Relaxed structures: amorphous SiO2/HfO2 with an oxide layer of 75% Ce and 25% Zr

Each slab has the added oxide between SiO2 below and HfO2 above. Learned potentials melted, quenched and relaxed it. DFT then relaxed only its middle, for up to 12 steps.

A slab (Ce6Hf24O112Si24Zr2), relaxed in r2SCAN:
168
Lattice="10.5 0 0 0 10.5 0 0 0 30" pbc="T T F"
O 8.595 2.858 5.497
O 0.786 3.398 5.673
O 10.207 0.818 5.761
O 5.875 2.416 5.819
O 2.65 5.409 5.836
O 3.262 2.797 5.972
O 3.583 8.041 6.045
O 1.741 9.798 6.037
Si 10.053 2.413 6.099
O 4.184 0.282 6.258
Si 7.246 3.088 6.398
Si 2.167 3.931 6.377
Si 4.482 1.883 6.503
O 9.866 8.601 6.456
O 5.073 6.066 6.609
Si 3.532 6.531 6.649
O 7.477 7.368 6.647
Si 3.209 9.513 6.633
Si 0.245 10.005 6.572
O 7.181 4.684 6.681
Si 6.567 6.095 7.184
Si 8.673 8.107 7.48
O 10.048 2.59 7.71
O 7.49 2.323 7.807
O 2.063 4.099 8.011
O 4.572 2.184 8.092
O 2.935 6.519 8.17
O 3.147 9.309 8.235
O 0.291 10.341 8.162
O 8.343 9.506 8.274
Si 8.811 2.454 8.729
O 8.938 7.068 8.749
O 6.499 6.269 8.805
Si 2.335 5.307 9.082
Si 9.527 10.202 9.171
O 4.964 0.422 9.608
O 8.949 1.122 9.584
Si 4.956 2.054 9.609
Si 3.574 10.049 9.679
Si 7.717 6.563 9.823
O 8.724 3.577 9.855
O 0.947 5.361 9.946
O 2.272 0.463 10.134
O 6.196 2.956 10.093
O 3.529 5.14 10.181
O 3.653 2.586 10.371
O 9.885 9.5 10.581
Si 7.431 3.702 10.848
O 7.47 5.323 10.904
O 7.536 7.758 10.883
Si 2.364 1.853 10.979
O 1.117 2.894 10.992
O 4.047 9.261 11.056
Si 0.806 4.495 11.348
Si 3.564 5.193 11.808
O 5.892 0.731 12.11
Si 9.612 9.954 12.133
O 8.592 0.707 12.171
O 9.959 4.716 12.185
O 7.438 2.981 12.321
O 2.004 5.094 12.28
O 4.245 6.532 12.341
Si 4.972 9.877 12.289
O 2.85 1.554 12.517
O 4.256 3.909 12.54
Si 7.451 7.921 12.491
O 6.059 8.729 12.749
Si 7.264 1.387 12.782
O 8.79 8.759 12.9
O 0.504 10.247 12.865
Si 3.606 2.725 13.438
O 7.435 6.734 13.594
O 4.02 9.911 13.608
Ce 9.16 5.214 14.151
Ce 4.014 7.546 14.205
O 4.753 2.105 14.35
O 7.257 1.09 14.377
O 2.342 3.11 14.362
Ce 1.659 0.162 14.642
O 1.93 8.3 14.681
O 0.672 5.67 14.897
O 3.726 5.734 15.209
O 8.91 3.623 15.314
O 10.258 0.914 15.401
O 9.397 7.341 15.625
O 5.333 8.62 15.569
Ce 5.21 0.57 15.735
Zr 2.166 4.612 15.665
Ce 7.371 7.969 15.904
O 3.185 0.475 16.098
Hf 0.785 7.551 16.106
Ce 8.541 1.629 16.212
O 6.858 6.169 16.734
O 6.519 2.317 16.841
O 7.192 10.028 16.788
O 1.039 9.405 16.902
O 1.773 3.226 17.049
O 1.781 6.199 17.218
O 8.01 7.988 18.437
O 10.358 1.025 18.547
O 5.228 0.718 18.582
O 7.739 4.282 18.64
O 7.795 1.056 18.72
O 10.374 4.438 18.724
O 5.228 4.512 18.65
Hf 6.7 6.101 18.686
O 5.489 7.948 18.667
Hf 1.094 2.718 18.761
Hf 6.477 2.699 18.829
O 0.333 7.817 18.835
Hf 6.797 9.692 18.816
Zr 1.194 9.884 18.814
Hf 1.248 5.922 19.125
O 2.344 1.213 19.311
O 2.288 4.077 19.684
O 2.978 9.36 19.721
O 2.984 6.429 19.994
Hf 4.055 0.722 20.158
Hf 4.091 4.593 20.248
Hf 4.286 7.928 20.233
Hf 9.252 7.909 20.152
Hf 9.126 1.005 20.263
Hf 9.037 4.367 20.256
O 8.079 6.21 20.266
O 8.099 9.649 20.381
O 4.988 2.629 20.524
O 7.867 2.676 20.557
O 0.103 9.751 20.624
O 10.479 2.655 20.69
O 5.416 6.17 20.71
O 5.394 9.685 20.713
O 0.045 6.139 20.77
O 4.148 0.921 22.362
O 9.399 0.927 22.356
O 4.144 4.425 22.359
O 9.393 4.427 22.357
O 4.147 7.925 22.362
O 9.396 7.918 22.359
O 6.676 0.921 22.549
O 6.672 4.421 22.55
O 1.424 0.92 22.558
O 1.422 4.421 22.562
O 1.424 7.915 22.561
O 6.673 7.922 22.55
Hf 0.309 2.67 22.843
Hf 5.558 2.67 22.84
Hf 0.307 6.168 22.849
Hf 5.557 6.171 22.839
Hf 0.311 9.668 22.843
Hf 5.557 9.672 22.844
Hf 2.895 0.918 23.947
Hf 8.145 0.921 23.939
Hf 2.896 4.419 23.948
Hf 8.142 4.42 23.941
Hf 2.895 7.917 23.949
Hf 8.143 7.92 23.941
O 4.188 2.67 24.313
O 9.436 2.673 24.312
O 4.191 6.171 24.316
O 9.437 6.17 24.321
O 4.189 9.673 24.319
O 9.437 9.674 24.31
O 1.747 2.669 24.374
O 6.995 2.671 24.367
O 1.748 6.168 24.38
O 6.996 6.171 24.365
O 1.746 9.667 24.372
O 6.996 9.671 24.367

A slab (Ce6Hf24O112Si24Zr2), relaxed in r2SCAN:
168
Lattice="10.5 0 0 0 10.5 0 0 0 29" pbc="T T F"
O 2.804 2.815 5.079
O 8.186 3.61 5.06
O 5.684 2.677 5.226
O 4.209 0.537 5.29
O 9.304 6.249 5.317
O 7.726 0.898 5.444
O 0.268 4.088 5.4
O 0.856 7.983 5.501
Si 4.201 2.12 5.652
Si 7.235 2.443 5.735
Si 9.264 4.665 5.733
O 8.827 8.846 5.743
O 6.186 9.282 5.722
O 3.549 8.567 5.81
Si 1.425 3.113 5.971
Si 9.853 7.605 6.053
Si 4.667 9.713 6.111
Si 7.643 9.903 6.136
O 0.707 1.694 6.364
Si 2.077 8.446 6.485
O 1.689 9.894 7.09
O 4.124 2.274 7.258
O 8.797 4.752 7.288
O 7.365 2.613 7.357
O 1.978 3.761 7.356
Si 0.971 0.713 7.647
O 2.145 7.383 7.718
O 10.065 7.369 7.679
O 4.688 10.034 7.699
O 7.71 10.076 7.746
Si 2.926 2.761 8.225
Si 7.881 3.848 8.275
O 10.11 0.345 8.41
O 1.993 1.491 8.655
Si 0.854 7.152 8.682
O 6.496 4.489 8.781
Si 8.692 10.269 9.044
Si 4.655 9.89 9.256
O 0.398 5.749 9.418
O 5.186 8.372 9.362
O 8.903 3.738 9.534
O 3.476 3.25 9.642
O 8.515 8.8 9.79
O 3.123 9.929 9.796
O 1.197 8.115 9.972
O 5.509 0.43 10.151
O 8.432 0.846 10.223
Si 10.161 4.52 10.238
Si 6.397 5.205 10.212
O 7.634 6.282 10.204
O 5.021 6.023 10.38
O 0.809 3.42 10.479
Si 5.055 7.575 10.738
Si 2.365 8.91 10.792
Si 7.897 7.763 10.862
Ce 2.415 2.475 11.361
O 6.345 4.135 11.413
O 3.587 7.907 11.388
O 6.413 8.064 11.534
O 9.649 4.971 11.726
Si 5.528 0.64 11.792
Si 8.578 0.767 11.879
O 8.977 7.454 12.036
O 1.768 9.715 12.03
O 4.821 2.101 12.086
O 3.648 4.272 12.235
O 9.357 9.916 12.262
O 7.014 0.705 12.366
Si 5.162 3.678 12.437
O 4.538 10.092 12.451
O 9.307 2.016 12.589
Si 9.088 6.024 12.823
O 1.494 3.006 13.228
O 2.121 7.409 13.495
Ce 0.313 8.892 13.522
O 7.734 5.778 13.666
Hf 3.94 8.648 13.741
Ce 2.248 5.318 13.833
O 5.639 3.938 13.928
O 10.245 6.287 13.926
O 4.811 6.833 13.944
Zr 10.314 2.442 14.298
O 0.016 0.341 14.453
Hf 6.091 5.651 14.865
O 5.377 9.351 14.906
O 8.696 3.559 14.988
O 2.615 9.39 15.058
O 7.799 10.441 15.392
O 0.823 4.398 15.493
O 3.283 5.254 15.557
O 0.086 8.614 15.867
Ce 9.292 5.449 15.959
Si 6.324 10.027 15.971
O 10.175 1.841 16.274
O 7.456 6.606 16.333
Hf 9.624 10.371 16.296
O 6.142 4.352 16.509
O 5.776 0.893 16.726
Ce 7.444 2.418 16.655
Zr 1.979 8.98 16.851
Hf 1.989 5.018 17.149
O 6.468 9.068 17.269
O 0.184 6.057 17.465
O 2.6 7.163 17.478
O 8.516 0.847 17.811
O 8.97 3.611 17.802
O 0.646 10.411 17.847
O 3.605 3.908 17.943
O 3.299 10.094 18.019
O 1.191 3.404 18.163
O 5.072 6.735 18.306
Hf 10.395 1.883 18.4
Hf 5.439 4.676 18.398
Hf 7.109 7.473 18.395
O 6.519 2.937 18.825
O 9.033 7.788 18.789
Ce 5.559 10.488 19.039
O 7.171 5.519 19.145
O 1.889 5.542 19.38
Hf 0.104 6.75 19.353
Hf 3.388 6.998 19.462
Hf 2.661 3.282 19.649
O 1.44 8.357 19.603
Hf 8.195 3.804 19.675
O 6.578 8.938 19.738
Hf 2.261 10.234 19.731
O 1.453 1.581 19.806
O 4.049 1.679 20.02
O 9.331 2.118 20.073
O 4.242 5.125 20.133
O 3.978 8.914 20.13
O 9.625 5.218 20.164
O 2.86 3.525 21.748
O 2.865 7.03 21.747
O 2.864 0.036 21.752
O 8.115 0.029 21.752
O 8.111 3.533 21.751
O 8.114 7.029 21.753
O 0.141 0.029 21.949
O 5.393 0.03 21.942
O 0.139 3.53 21.948
O 5.389 3.528 21.945
O 0.141 7.028 21.941
O 5.391 7.031 21.949
Hf 4.274 1.778 22.235
Hf 9.527 1.779 22.235
Hf 4.278 5.279 22.231
Hf 9.525 5.279 22.236
Hf 4.279 8.781 22.233
Hf 9.527 8.778 22.236
Hf 1.613 0.029 23.337
Hf 6.862 0.029 23.335
Hf 1.612 3.528 23.335
Hf 6.86 3.528 23.335
Hf 1.613 7.027 23.331
Hf 6.864 7.029 23.338
O 2.906 1.781 23.711
O 8.154 1.781 23.706
O 2.907 5.278 23.701
O 8.156 5.281 23.711
O 2.907 8.781 23.703
O 8.157 8.779 23.709
O 0.464 1.78 23.763
O 5.713 1.778 23.762
O 0.466 5.282 23.761
O 5.715 5.279 23.76
O 0.466 8.776 23.762
O 5.716 8.783 23.763

A slab (Ce6Hf24O112Si24Zr2), relaxed in r2SCAN:
168
Lattice="10.5 0 0 0 10.5 0 0 0 29" pbc="T T F"
O 7.322 1.73 5.004
O 6.641 9.567 5.084
O 9.236 10.458 5.113
O 0.609 8.67 5.229
O 7.77 4.581 5.322
O 7.495 7.1 5.27
O 1.306 0.767 5.473
O 10.034 6.24 5.535
Si 7.697 0.242 5.556
O 2.22 6.694 5.73
O 4.83 7.526 5.672
Si 6.352 8.117 5.816
Si 0.179 10.134 5.767
O 3.028 2.708 5.943
Si 7.357 3.101 5.911
Si 8.454 5.959 5.912
O 4.219 4.967 6.032
Si 0.727 7.261 6.03
Si 3.73 6.478 6.296
O 5.844 3.1 6.528
Si 1.938 1.7 6.645
Si 4.263 3.494 6.699
O 8.655 2.882 6.839
O 7.672 0.173 7.191
O 0.671 2.4 7.446
O 6.643 8.289 7.399
O 0.143 10.117 7.398
O 8.443 6.073 7.545
O 0.541 7.594 7.63
O 2.887 0.908 7.731
O 3.634 6.554 7.894
Si 9.725 2.888 8.027
Si 7.491 9.409 8.2
O 3.903 3.24 8.291
Si 0.024 8.908 8.478
O 10.012 4.357 8.661
O 8.895 8.836 8.818
Si 8.629 5.231 8.925
Si 3.39 1.853 8.997
O 7.497 4.047 9.243
O 9.098 2.031 9.294
Si 3.872 6.417 9.503
O 6.628 9.778 9.499
O 4.482 0.91 9.728
O 0.97 9.264 9.711
O 5.48 6.62 9.787
O 2.343 2.496 10.045
O 3.174 7.737 10.145
Si 7.918 2.753 10.18
O 3.331 5.065 10.2
O 8.616 6.231 10.183
Si 5.804 0.37 10.462
O 6.789 1.662 10.567
Si 1.83 8.381 10.794
Ce 6.903 7.655 10.876
Si 2.659 3.796 11.039
O 0.816 7.215 11.188
O 8.422 3.408 11.585
O 1.286 4.344 11.684
O 5.564 9.86 11.687
O 2.354 9.276 12.032
O 3.682 3.145 12.124
Ce 10.264 5.756 12.224
O 5.609 7.155 12.623
O 8.086 7.113 12.654
Si 8.059 3.675 13.165
O 6.957 4.876 13.268
Ce 3.985 8.908 13.33
Si 6.829 6.477 13.512
O 7.39 2.378 13.814
O 9.456 4.121 13.822
O 0.258 6.733 13.973
Ce 3.852 2.595 14.196
O 4.429 0.158 14.357
O 4.106 4.656 14.466
O 3.27 7.227 14.502
O 1.862 2.851 14.609
O 6.678 6.95 15.015
O 7.114 0.183 15.229
Si 7.313 1.775 15.327
Si 3.432 5.826 15.329
O 1.602 9.79 15.585
Ce 0.349 3.824 15.751
O 5.814 2.164 15.938
O 1.94 5.494 15.897
Ce 0.636 7.608 15.859
Hf 5.377 0.094 16.239
O 8.575 2.219 16.245
O 9.431 8.623 16.242
O 3.304 1.308 16.537
O 9.746 5.474 16.498
O 4.436 8.807 16.534
Si 1.798 0.517 16.603
O 4.426 5.987 16.629
Hf 5.995 7.481 16.781
O 0.672 1.666 16.878
O 6.843 9.301 17.341
O 7.585 6.907 18.036
Hf 8.78 8.821 18.113
O 2.039 10.275 18.098
Hf 9.171 2.069 18.22
O 2.587 3.816 18.227
O 10.407 3.739 18.251
O 7.907 3.772 18.342
O 2.49 7.247 18.266
O 4.873 0.268 18.35
O 5.074 3.749 18.404
O 10.22 7.306 18.36
O 9.693 0.079 18.463
Zr 3.779 2.144 18.533
Hf 9.087 5.42 18.495
Hf 3.754 5.486 18.647
O 5.04 7.272 18.621
Hf 3.622 8.913 18.682
O 7.503 1.621 19.422
Hf 0.848 0.108 19.835
Hf 6.491 3.648 19.803
Zr 1.21 3.691 19.832
Hf 6.282 0.102 19.89
O 2.292 1.838 19.854
Hf 1.106 7.244 19.874
O 7.508 8.941 19.877
Hf 6.527 7.111 19.978
O 7.604 5.446 20.132
O 2.304 5.49 20.101
O 10.263 1.971 20.215
O 10.279 5.443 20.238
O 2.255 8.983 20.163
O 5.075 1.959 20.301
O 5.046 5.424 20.307
O 4.921 9.031 20.335
O 10.255 8.921 20.357
O 0.905 0.194 21.977
O 6.154 0.194 21.967
O 0.903 3.692 21.974
O 6.152 3.697 21.967
O 0.905 7.197 21.973
O 6.153 7.193 21.965
O 3.626 0.197 22.16
O 8.879 0.195 22.167
O 3.622 3.695 22.159
O 8.877 3.696 22.167
O 3.627 7.195 22.167
O 8.875 7.198 22.162
Hf 4.742 1.947 22.446
Hf 4.74 5.444 22.448
Hf 4.743 8.947 22.447
Hf 9.994 1.946 22.459
Hf 9.99 5.448 22.452
Hf 9.995 8.945 22.458
Hf 2.161 0.194 23.558
Hf 7.406 0.193 23.553
Hf 2.156 3.693 23.557
Hf 7.403 3.695 23.553
Hf 2.156 7.195 23.557
Hf 7.403 7.194 23.552
O 0.862 1.946 23.934
O 6.11 1.947 23.92
O 0.858 5.449 23.925
O 6.106 5.446 23.924
O 0.864 8.944 23.932
O 6.111 8.946 23.921
O 3.306 1.945 23.976
O 8.551 1.945 23.98
O 3.301 5.441 23.977
O 8.549 5.447 23.976
O 3.307 8.948 23.976
O 8.552 8.943 23.98

A slab (Ce6Hf24O112Si24Zr2), relaxed in r2SCAN:
168
Lattice="10.5 0 0 0 10.5 0 0 0 29" pbc="T T F"
O 2.17 0.05 5.093
O 4.675 0.869 5.118
O 9.89 1.242 5.052
O 7.197 1.579 5.295
O 4.207 8.718 5.454
O 5.341 3.475 5.573
Si 0.76 0.581 5.745
Si 3.661 10.243 5.723
Si 5.706 1.906 5.838
O 4.379 6.017 5.832
O 2.787 3.875 5.935
Si 8.631 1.666 6.045
Si 4.265 4.461 6.287
Si 4.683 7.5 6.445
O 0.191 9.733 6.452
O 8.65 3.185 6.635
O 0.354 4.46 6.603
O 1.183 1.843 6.671
O 6.298 7.531 6.706
Si 1.56 3.396 6.882
O 8.454 5.859 7.009
Si 9.352 4.511 7.238
O 8.646 0.603 7.288
O 3.704 10.429 7.348
O 5.608 1.663 7.455
Si 7.62 7.162 7.593
O 8.622 8.437 7.59
Si 9.533 9.768 7.595
O 3.813 7.754 7.801
O 4.452 4.374 7.911
Si 4.726 0.668 8.378
O 2.054 3.38 8.427
O 9.582 4.357 8.834
Si 3.169 4.396 8.973
O 2.474 5.848 9.012
O 10.324 9.823 9.022
O 7.024 6.794 9.051
O 5.647 10.045 9.139
Si 3.167 7.289 9.175
O 4.159 1.57 9.59
O 2.044 8.35 9.569
O 4.459 7.149 10.132
Si 0.876 9.314 10.142
Si 6.053 6.94 10.329
Si 9.547 4.493 10.446
O 3.548 3.946 10.462
Si 5.848 9.817 10.735
O 1.711 0.082 10.757
O 9.7 6.077 10.802
Si 4.229 2.556 10.897
O 8.132 3.911 11.04
O 6.421 8.339 11.079
O 0.173 3.643 11.212
O 6.187 5.643 11.235
O 0.112 8.512 11.306
O 6.83 0.393 11.399
O 5.695 2.982 11.398
O 4.344 9.829 11.421
Si 2.942 0.139 11.817
Si 6.718 4.211 11.779
O 3.381 1.7 12.01
Si 9.957 7.174 11.967
O 2.942 6.421 12.326
O 9.257 0.618 12.561
O 8.63 7.578 12.742
Si 7.669 0.456 12.814
Ce 10.402 2.53 13.065
O 0.486 6.641 13.116
O 2.533 9.749 13.096
Ce 4.091 7.981 13.332
O 6.847 4.306 13.362
Si 1.885 5.883 13.421
O 7.07 9.73 13.749
O 7.284 1.662 13.845
O 1.638 4.337 13.853
O 5.601 7.057 14.089
O 1.105 1.214 14.253
O 9.537 3.418 14.695
O 4.226 3.55 14.747
Ce 7.674 7.63 14.668
Ce 0.71 9.733 14.746
O 2.647 6.48 14.771
Zr 6.142 3.207 14.898
O 9.183 9.865 15.34
O 8.95 6.229 15.433
O 3.604 9.051 15.526
O 5.356 1.187 15.587
Zr 7.378 0.256 15.698
Hf 2.626 4.084 15.71
O 6.561 4.799 16.216
O 1.141 8.157 16.204
Hf 3.641 0.445 16.261
O 6.689 8.887 16.267
O 7.542 2.295 16.366
Ce 8.952 4.431 16.429
O 2.463 2.337 16.658
Hf 2.997 7.274 16.656
O 1.622 0.035 16.803
O 0.861 4.965 16.921
O 3.663 5.364 16.881
O 4.753 7.425 17.671
O 4.635 0.025 17.902
O 10.054 2.937 17.885
O 9.606 7.505 17.918
O 7.378 0.072 17.979
O 4.822 3.41 17.975
Hf 5.575 5.469 17.951
Hf 1.04 1.59 18.107
Hf 0.66 8.803 18.112
O 10.108 0.073 18.155
Ce 6.421 2.049 18.311
Hf 6.207 8.738 18.347
O 1.786 6.89 18.391
Si 1.091 5.416 18.479
O 7.644 4.104 18.614
O 7.04 6.807 18.564
O 2.255 9.367 19.148
O 2.033 4.336 19.207
O 2.603 1.684 19.354
O 10.222 5.357 19.567
Hf 8.791 7.188 19.6
Hf 8.85 0.012 19.687
Hf 9.181 3.341 19.654
Hf 3.737 3.464 19.704
Hf 3.707 10.446 19.744
O 7.695 8.87 19.833
O 7.893 1.796 19.929
O 5.029 5.065 19.928
O 10.459 1.735 20.114
O 5.04 1.783 20.133
O 10.221 8.756 20.099
O 5.129 9.03 20.055
O 3.925 0.031 21.765
O 9.175 0.029 21.759
O 3.934 3.525 21.765
O 9.185 3.518 21.761
O 3.927 7.034 21.768
O 9.178 7.028 21.761
O 1.203 0.029 21.959
O 6.452 0.027 21.961
O 1.212 3.526 21.953
O 6.461 3.526 21.953
O 1.205 7.028 21.96
O 6.453 7.029 21.962
Hf 0.09 1.778 22.245
Hf 5.34 1.778 22.248
Hf 0.096 5.274 22.244
Hf 5.345 5.276 22.249
Hf 0.09 8.779 22.246
Hf 5.338 8.78 22.254
Hf 2.673 0.029 23.35
Hf 7.926 0.027 23.346
Hf 2.677 3.526 23.347
Hf 7.929 3.523 23.344
Hf 7.928 7.026 23.346
Hf 2.676 7.028 23.35
O 3.968 1.779 23.722
O 9.219 1.773 23.719
O 3.972 5.277 23.718
O 9.223 5.272 23.712
O 3.967 8.784 23.726
O 9.219 8.778 23.716
O 1.526 1.781 23.774
O 6.778 1.78 23.774
O 1.532 5.276 23.773
O 6.784 5.274 23.774
O 1.526 8.779 23.773
O 6.779 8.777 23.776

A slab (Ce6Hf24O112Si24Zr2), relaxed in r2SCAN:
168
Lattice="10.5 0 0 0 10.5 0 0 0 30" pbc="T T F"
O 2.688 8.373 5.475
O 5.634 8.903 5.515
O 8.114 7.74 5.572
O 8.917 5.226 5.808
O 0.233 7.231 5.797
O 9.83 2.774 6.02
O 2.514 5.866 6.145
O 7.098 3.295 6.224
Si 9.237 6.753 6.235
Si 4.132 8.754 6.177
O 1.936 1.716 6.296
Si 1.753 7.309 6.323
Si 7.04 8.724 6.319
O 4.581 2.198 6.485
Si 8.638 3.799 6.521
O 4.945 4.82 6.466
O 7.721 10.191 6.538
Si 0.407 1.832 6.847
O 3.812 10.216 6.785
O 10.269 0.332 6.891
Si 5.612 3.394 6.889
Si 3.354 1.25 6.996
Si 3.883 5.871 7.04
O 4.424 7.41 7.065
Si 8.854 0.055 7.651
O 6.888 8.104 7.841
O 9.16 6.843 7.858
O 1.863 7.658 7.942
O 8.757 3.938 8.148
O 0.353 2.418 8.385
O 8.46 1.379 8.501
O 5.71 3.415 8.493
O 3.043 1.366 8.565
O 3.432 5.638 8.595
Si 8.254 7.881 8.713
O 9.001 9.326 8.695
Si 9.342 2.672 8.979
Si 2.546 6.866 9.22
O 5.78 0.922 9.404
Si 5.596 2.503 9.762
Si 3.059 1.531 10.141
O 8.06 7.388 10.238
O 3.457 7.79 10.164
O 1.461 6.263 10.289
O 5.701 8.907 10.284
O 4.146 2.713 10.481
O 9.44 2.784 10.567
Si 5.24 10.402 10.558
O 3.643 0.109 10.656
O 1.722 1.86 10.936
O 6.656 2.853 10.924
Si 4.777 7.817 11.105
O 5.458 6.364 11.295
O 9.885 8.54 11.597
Si 8.453 7.748 11.792
Si 1.59 6.003 11.9
O 5.777 0.494 11.988
Si 9.242 2.422 12.117
Si 6.635 1.842 12.221
O 1.489 10.124 12.207
O 3.024 5.383 12.345
Si 1.504 1.233 12.427
O 8.12 1.245 12.407
O 0.429 5.09 12.461
O 7.448 8.787 12.537
O 4.558 8.521 12.559
Si 0.588 8.856 12.593
O 1.565 7.507 12.707
O 10.46 1.608 12.801
O 8.567 6.49 12.787
Ce 5.01 5.009 12.883
O 8.64 3.618 12.959
O 6.057 2.79 13.361
O 2.434 1.872 13.545
Hf 9.505 5.121 13.925
Zr 6.024 9.019 13.866
O 0.142 9.035 14.139
O 5.724 6.774 14.234
O 5.426 0.325 14.7
O 4.358 4.061 14.71
O 0.203 3.459 14.772
Ce 9.347 0.499 14.988
O 0.39 6.177 14.984
Hf 1.681 7.794 15.035
Zr 5.548 2.385 15.301
Ce 2.082 3.269 15.275
O 3.341 6.666 15.43
O 2.602 9.467 15.445
O 7.759 9.176 15.495
Si 4.908 6.924 15.649
O 7.605 1.627 15.845
O 5.169 8.543 15.928
O 8.615 5.22 15.982
O 3.749 1.832 16.084
O 0.171 0.88 16.201
Hf 4.072 10.364 16.285
O 5.808 6.287 16.825
O 0.824 7.755 16.823
Hf 10.298 5.987 16.932
O 6.181 3.351 16.998
O 1.302 4.653 17.024
Ce 7.158 8.766 17.433
O 5.883 0.191 17.557
Hf 7.126 5.01 17.638
Hf 7.353 1.734 17.897
O 8.404 6.638 18.174
O 3.403 10.051 18.171
O 8.447 0.07 18.272
O 8.46 3.459 18.358
O 3.622 3.573 18.433
O 3.201 6.738 18.582
Ce 1.779 8.66 18.725
Hf 2.172 4.831 18.85
O 10.126 8.551 18.931
O 0.477 6.171 19.043
O 5.843 8.337 19.183
O 5.927 5.176 19.381
O 6.092 1.963 19.515
O 0.94 3.505 19.668
O 1.058 10.414 19.712
Ce 4.765 10.496 19.827
Hf 4.623 6.861 19.942
Hf 4.762 3.422 19.983
Hf 9.357 6.959 19.965
Hf 9.639 10.265 19.976
Hf 9.598 3.41 20.072
O 8.838 1.616 20.503
O 3.675 1.677 20.54
O 3.482 8.579 20.517
O 3.466 5.114 20.577
O 8.688 5.132 20.578
O 8.452 8.671 20.632
O 4.633 3.395 22.188
O 9.884 3.387 22.19
O 4.639 6.887 22.188
O 9.888 6.89 22.187
O 4.638 10.385 22.191
O 9.887 10.387 22.189
O 2.108 3.388 22.385
O 7.358 3.389 22.384
O 2.114 6.89 22.379
O 7.363 6.89 22.387
O 2.111 10.389 22.385
O 7.361 10.387 22.381
Hf 3.224 1.639 22.674
Hf 8.475 1.639 22.674
Hf 3.227 5.139 22.672
Hf 8.475 5.139 22.673
Hf 3.23 8.64 22.674
Hf 8.48 8.639 22.675
Hf 0.638 3.387 23.774
Hf 5.888 3.389 23.771
Hf 0.645 6.888 23.769
Hf 5.892 6.888 23.773
Hf 0.642 10.386 23.773
Hf 5.895 10.387 23.772
O 4.598 1.644 24.143
O 9.847 1.639 24.147
O 4.595 5.142 24.148
O 9.848 5.141 24.144
O 4.603 8.638 24.148
O 9.854 8.64 24.147
O 1.788 1.637 24.201
O 7.038 1.637 24.197
O 1.788 5.139 24.195
O 7.037 5.137 24.198
O 1.795 8.637 24.197
O 7.044 8.64 24.199
